Relaxed structures: Pnma SrV2O6(100) on P-3m1 SnS2(0001)

1 cell of SrV2O6(100) on 4 of SnS2(0001), with [010] along [11-20]; the film is strained by +1.2% and +0.5% in the plane and −0.6% along its normal. The learned potential PET-MAD placed the film on the substrate, for up to three pairs of terminations. DFT then relaxed up to 6 Å on each side of the interface, with the rest of the substrate held and the rest of the film rigid, and the same atoms of each slab alone.

The interface (48 O, 32 S, 16 Sn, 8 Sr and 16 V atoms), relaxed in r2SCAN+rVV10:
120
Lattice="3.6639 0 0 0 12.6923 0 0 0 60.48" pbc="T T F"
S 1.834 1.06 7.625
S 0.002 4.234 7.625
S 1.834 7.406 7.625
S 0.002 10.58 7.625
Sn 0.002 0.003 9.089
Sn 1.834 3.176 9.089
Sn 0.002 6.349 9.089
Sn 1.834 9.522 9.089
S 0 2.118 10.552
S 1.832 5.291 10.552
S 0 8.465 10.552
S 1.832 11.638 10.552
S 1.832 1.058 13.55
S 0 4.231 13.55
S 1.832 7.404 13.55
S 0 10.577 13.55
Sn 0 0 15.013
Sn 1.832 3.173 15.013
Sn 0 6.346 15.013
Sn 1.832 9.519 15.013
S 0 2.115 16.477
S 1.832 5.288 16.477
S 0 8.461 16.477
S 1.832 11.635 16.477
S 1.832 1.058 19.478
S 0 4.231 19.478
S 1.832 7.404 19.478
S 0 10.577 19.478
Sn 0 0 20.941
Sn 1.832 3.173 20.941
Sn 0 6.346 20.941
Sn 1.832 9.519 20.941
S 0 2.115 22.405
S 1.832 5.288 22.405
S 0 8.461 22.405
S 1.832 11.635 22.405
S 1.829 1.049 25.428
S 3.662 4.199 25.42
S 1.832 7.41 25.404
S 3.663 10.57 25.432
Sn 1.83 3.167 26.901
Sn 0 6.335 26.859
Sn 1.831 9.509 26.893
Sn 3.661 12.688 26.888
S 1.832 5.311 28.321
S 3.663 8.451 28.349
S 3.662 2.089 28.361
S 1.828 11.628 28.36
O 0.004 4.251 30.538
V 0.004 3.928 32.083
O 0.004 2.26 32.342
O 1.836 4.354 32.493
O 0.004 11.851 33.109
Sr 1.836 0.964 33.42
O 0.004 4.971 33.905
O 0.004 9.342 34.101
V 1.836 4.617 34.386
V 0.004 10.923 34.481
O 1.836 3.147 35.037
O 1.836 11.235 35.004
O 0.004 0.861 35.245
O 1.836 5.788 35.646
Sr 0.004 7.395 35.704
O 0.004 10.925 36.546
O 1.836 8.865 36.627
V 0.004 1.115 36.878
V 1.836 10.492 36.888
O 1.836 0.631 37.19
O 0.004 2.728 37.208
O 0.005 6.094 37.847
Sr 1.837 4.278 38.141
O 1.837 10.756 38.538
O 0.004 0.281 38.727
O 0.004 8.475 38.912
V 1.836 0.582 39.202
V 0.006 6.932 39.32
O 1.834 2.125 39.609
O 1.837 6.629 39.794
O 0.005 4.4 39.981
Sr 0.005 10.626 40.381
O 1.836 12.439 40.676
O 1.837 9.013 41.349
O 0.006 6.952 41.353
V 0.004 4.178 41.642
V 1.838 7.414 41.684
O 0.004 2.579 41.977
O 1.836 4.641 41.975
O 0.004 11.851 42.654
Sr 1.836 0.972 42.947
O 1.837 7.187 43.344
O 0.005 4.963 43.529
O 0.005 9.464 43.702
V 1.838 4.664 44.007
V 0.004 11.005 44.121
O 1.839 3.123 44.423
O 1.836 11.307 44.599
O 0.004 0.849 44.786
Sr 0.005 7.317 45.186
O 1.837 5.505 45.477
O 1.837 8.848 46.125
O 0.004 10.938 46.125
V 0.004 1.125 46.435
V 1.835 10.468 46.438
O 0.005 2.749 46.703
O 1.835 0.698 46.782
Sr 1.835 4.228 47.64
O 0.004 5.826 47.696
O 1.835 10.744 48.063
O 0.003 0.373 48.315
O 0.005 8.454 48.342
V 1.835 0.685 48.839
V 0.001 6.976 48.977
O 1.835 2.265 49.23
O 1.835 6.622 49.445
Sr 0.002 10.616 49.873
O 1.837 12.441 50.209
O 0.003 7.238 50.88
O 1.836 9.343 50.965
V 1.835 7.685 51.292
O 1.832 7.448 52.845

The strained slab of Pnma SrV2O6(100) alone (48 O, 8 Sr and 16 V atoms), relaxed in r2SCAN+rVV10:
72
Lattice="3.6639 0 0 0 12.6923 0 0 0 35.84" pbc="T T F"
O 0.004 4.168 6.741
V 0.005 3.909 8.293
O 0.005 2.248 8.612
O 1.837 4.352 8.707
O 0.005 11.846 9.368
Sr 1.837 0.972 9.696
O 0.005 4.972 10.129
O 0.005 9.336 10.356
V 1.836 4.618 10.606
V 0.005 10.916 10.739
O 1.837 3.147 11.258
O 1.837 11.226 11.265
O 0.005 0.851 11.509
O 1.837 5.781 11.877
Sr 0.005 7.379 11.951
O 0.005 10.911 12.804
O 1.837 8.851 12.886
V 0.005 1.113 13.139
V 1.838 10.477 13.145
O 1.837 0.633 13.449
O 0.005 2.728 13.46
O 0.006 6.087 14.104
Sr 1.838 4.271 14.397
O 1.838 10.75 14.795
O 0.005 0.275 14.984
O 0.005 8.468 15.168
V 1.837 0.576 15.458
V 0.007 6.925 15.576
O 1.835 2.119 15.866
O 1.838 6.623 16.051
O 0.006 4.394 16.238
Sr 0.006 10.619 16.637
O 1.837 12.432 16.933
O 0.007 6.945 17.61
O 1.838 9.006 17.605
V 0.005 4.172 17.898
V 1.839 7.407 17.941
O 0.005 2.572 18.233
O 1.837 4.634 18.231
O 0.005 11.844 18.911
Sr 1.837 0.965 19.203
O 1.838 7.18 19.6
O 0.007 4.957 19.786
O 0.006 9.458 19.959
V 1.839 4.657 20.264
V 0.005 10.998 20.378
O 1.84 3.117 20.68
O 1.837 11.3 20.856
O 0.005 0.843 21.043
Sr 0.006 7.311 21.442
O 1.838 5.499 21.734
O 1.838 8.842 22.381
O 0.005 10.932 22.381
V 0.005 1.118 22.691
V 1.836 10.461 22.694
O 1.836 0.691 23.039
O 0.006 2.743 22.959
Sr 1.837 4.221 23.896
O 0.005 5.819 23.952
O 1.837 10.738 24.32
O 0.004 0.366 24.572
O 0.006 8.447 24.599
V 1.836 0.678 25.096
V 0.002 6.97 25.234
O 1.837 2.259 25.486
O 1.836 6.615 25.702
Sr 0.003 10.609 26.13
O 1.838 12.435 26.465
O 0.004 7.232 27.136
O 1.837 9.337 27.221
V 1.837 7.679 27.548
O 1.833 7.442 29.102
